Relaxed structures from a DFT study of a regular Hf-O bond near the interface of amorphous HfO2 on amorphous InGaZn4O7

They can include metastable forms and reference structures, such as a clean host or a free molecule. Learned potentials proposed many of the starting structures, and made any amorphous part.

A reaction's end (FGa11HHf40In11O157Zn44), relaxed in HSE06:
265
Lattice="11 0 0 0 11 0 0 0 26.5684" pbc="T T T"
O 4.313 8.635 0.206
O 1.847 0.073 0.52
O 10.995 6.993 0.521
O 3.013 6.409 0.748
In 1.614 2.182 0.925
O 6.792 8.931 0.933
O 9.78 9.386 0.975
Zn 7.34 7.058 1.137
O 6.238 5.456 1.294
Zn 5.771 1.778 1.407
O 1.37 4.226 1.515
O 5.126 10.951 1.492
Zn 0.398 10.339 1.591
In 8.048 10.484 1.551
Zn 2.954 8.198 1.688
Zn 4.516 5.856 2.047
O 10.902 1.417 2.058
Zn 10.237 7.755 2.21
Zn 3.244 10.877 2.183
O 7.826 1.403 2.258
O 1.821 9.419 2.529
O 5.372 3.233 2.577
Zn 5.57 9.161 2.577
O 2.703 1.728 2.656
O 8.958 4.029 2.707
Zn 6.984 4.249 2.684
Ga 9.354 2.258 2.761
O 8.472 7.14 2.78
O 4.449 7.648 2.961
Zn 1.507 5.044 3.251
O 0.187 6.443 3.642
O 7.155 9.927 3.562
O 3.484 5.341 3.685
Zn 1.007 1.784 3.774
In 3.77 3.129 3.822
O 10.296 9.093 3.965
O 4.16 10.39 4.001
In 9.067 5.618 4.141
Zn 5.887 0.191 4.417
Zn 8.281 8.595 4.402
O 9.994 1.8 4.52
O 1.747 3.461 4.501
O 7.111 4.801 4.615
Ga 3.767 6.972 4.633
Ga 0.509 7.897 4.757
Zn 10.198 10.867 4.761
O 2.326 8.176 4.891
O 1.359 0.23 5.133
O 5.078 1.995 5.063
Ga 2.827 9.952 5.127
Zn 6.411 3.301 5.525
O 8.306 7.123 5.657
O 5.102 7.295 5.827
O 10.059 4.891 5.865
Zn 1.05 4.591 5.98
Zn 9.601 2.991 6.111
Zn 6.585 6.065 6.116
O 8.976 10.382 6.164
O 2.342 5.925 6.443
O 6.117 10.813 6.391
O 0.089 7.853 6.556
Ga 1.245 1.296 6.668
Zn 4.715 1.189 6.799
O 7.817 2.385 6.768
Zn 5.416 8.963 6.772
O 5.394 4.436 6.913
O 3.479 9.672 6.876
Ga 7.763 0.478 6.975
O 0.458 2.909 6.97
In 9.492 6.524 7.312
Zn 10.265 9.499 7.371
O 2.894 1.195 7.463
Zn 3.755 5.218 7.547
Zn 1.927 7.487 7.61
O 0.205 0.218 7.741
O 7.655 5.497 7.989
In 6.619 3.617 8.441
O 6.399 8.329 8.386
O 5.3 1.97 8.519
Ga 2.708 10.432 8.46
Zn 0.676 3.861 8.746
O 10.709 5.548 8.732
O 7.76 0.24 8.782
O 9.455 8.348 8.765
O 1.533 9.018 8.805
O 3.542 6.863 8.894
O 2.631 4.111 8.967
Zn 3.366 2.323 9.203
Ga 0.28 0.899 9.454
Zn 4.657 8.346 9.465
Zn 5.78 0.49 9.638
In 6.744 6.446 9.596
O 4.221 10.232 9.622
O 2.071 0.718 9.848
O 10.704 2.561 9.821
In 7.764 9.318 9.796
O 5.374 4.882 10.039
In 0.004 8.936 10.287
Zn 8.279 1.353 10.428
O 7.384 3.115 10.415
Ga 10.281 5.932 10.449
O 10.159 10.844 10.396
In 3.328 5.494 10.479
O 8.434 6.125 10.863
O 6.072 7.966 10.865
O 4.082 2.089 11.051
O 0.543 7.111 11.065
O 6.948 10.96 11.11
Zn 5.58 3.341 11.37
O 8.955 8.847 11.487
In 3.325 10.983 11.531
Zn 8.428 4.283 11.623
O 10.42 4.563 11.702
Zn 10.764 2.635 11.771
O 1.594 9.792 11.924
O 2.286 4.618 12.09
O 3.716 6.895 12.114
Zn 2.069 7.952 12.172
Zn 9.395 10.614 12.218
O 9.083 1.61 12.286
Zn 2.749 2.689 12.387
Zn 8.277 7.389 12.531
Ga 5.169 7.964 12.544
O 4.698 9.741 12.577
Zn 6.342 10.809 12.936
O 1.023 1.846 12.97
Zn 0.55 5.478 13.055
O 5.135 4.038 13.162
O 6.522 7.064 13.434
O 3.722 0.953 13.456
O 8.164 4.131 13.545
Zn 3.477 5.149 13.623
Zn 1.016 10.893 13.674
O 6.519 1.648 13.76
Ga 8.247 2.299 13.83
O 1.363 7.156 13.778
O 9.528 6.691 13.874
O 10.175 10.011 13.87
Zn 6.473 5.117 13.969
Zn 10.716 8.161 14.314
O 7.124 9.624 14.287
O 2.948 3.228 14.384
O 10.911 4.302 14.626
Zn 4.05 10.294 14.61
Hf 4.79 2.273 14.67
O 4.48 8.261 14.758
O 2.145 9.778 14.887
Hf 1.127 2.738 14.965
O 9.263 1.563 15.165
Hf 9.257 5.294 15.33
O 3.065 5.805 15.437
Hf 2.541 7.763 15.416
Hf 8.7 10.372 15.357
Hf 6.475 7.889 15.523
O 0.936 0.922 15.607
O 7.241 5.94 15.604
O 4.738 0.739 16.019
O 5.071 3.822 16.024
O 0.61 7.994 16.146
O 8.434 8.392 16.103
O 8.159 3.809 16.21
O 7.492 0.506 16.531
O 10.209 10.045 16.591
O 1.815 3.364 16.789
Hf 1.268 10.334 16.848
O 5.343 6.61 17.001
O 5.848 9.144 17.027
Hf 3.356 4.696 17.122
O 9.785 6.075 17.11
Hf 8.694 2.114 17.183
O 2.857 8.821 17.19
Hf 6.557 4.761 17.343
Hf 10.059 8.09 17.439
Hf 5.803 0.116 17.663
O 10.207 3.557 18.024
O 1.907 0.735 18.09
Hf 4.44 7.981 18.165
O 10.119 1.084 18.253
O 7.194 2.895 18.286
O 2.957 6.298 18.326
Hf 0.875 2.357 18.477
O 4.853 4.31 18.48
O 0.271 9.477 18.603
O 7.629 5.884 18.709
O 8.716 8.717 18.904
O 7.446 0.32 18.982
O 4.658 9.933 18.971
Hf 9.5 5.146 19.137
O 5.048 1.535 19.198
O 2.28 3.874 19.179
O 0.293 6.947 19.28
Hf 9.324 10.668 19.522
O 5.574 7.477 19.834
Hf 4.13 3.284 20.064
Hf 1.806 5.737 20.069
Hf 7.15 2.034 20.255
O 8.576 3.705 20.315
Hf 7.612 7.731 20.252
Hf 1.004 8.819 20.307
O 0.591 2.087 20.475
Hf 4.292 0.023 20.562
O 10.901 4.759 20.663
O 2.681 7.636 20.687
O 2.347 10.317 20.698
O 8.933 1.192 20.777
O 8.924 6.447 20.884
O 10.816 10.409 21.002
O 3.256 1.725 21.111
O 5.846 3.445 21.08
O 3.549 5.07 21.151
O 8.337 9.556 21.283
O 6.127 0.536 21.366
Hf 9.952 2.808 21.505
Hf 4.657 7.458 21.669
Hf 1.501 0.799 21.841
O 10.913 8.006 21.927
O 4.665 9.497 21.932
O 6.679 8.044 22.138
O 1.362 5.975 22.298
Hf 10.183 5.983 22.404
O 7.853 2.601 22.621
O 5.705 5.95 22.659
Hf 6.586 10.119 22.692
Hf 9.858 9.833 22.783
O 10.804 1.374 22.881
Hf 6.522 4.114 22.911
O 1.812 3.344 23.011
O 10.28 4.055 23.108
Hf 2.994 4.821 23.128
O 1.14 9.81 23.142
O 8.23 5.539 23.4
O 3.512 7.227 23.37
Hf 1.516 7.792 23.363
O 8.309 10.934 23.528
O 4.598 3.565 23.594
O 2.498 0.897 23.658
O 8.839 8.257 23.769
O 5.782 0.769 24.073
Hf 7.049 7.124 24.066
O 10.962 6.905 24.339
Hf 0.427 2.752 24.407
O 6.08 8.958 24.489
Hf 7.717 1.565 24.596
Hf 4.082 1.895 24.713
O 7.062 3.627 24.896
Zn 9.008 4.292 24.87
O 2.466 5.623 24.96
O 10.475 9.842 24.986
O 9.432 2.324 25.089
Hf 1.927 10.539 25.106
O 2.129 8.504 25.194
O 5.546 6.221 25.277
F 0.406 0.974 25.43
H 10.073 10.592 25.435
Hf 3.822 7.181 25.535
O 3.847 10.978 25.525
O 2.23 2.744 25.611
O 10.872 4.339 25.639
Hf 9.83 7.968 25.676
O 8.181 6.932 25.899
Hf 5.595 10.136 26.122
O 7.319 0.342 26.248
Zn 5.837 4.412 26.22
O 5.012 2.605 26.335
Hf 1.178 5.475 26.558
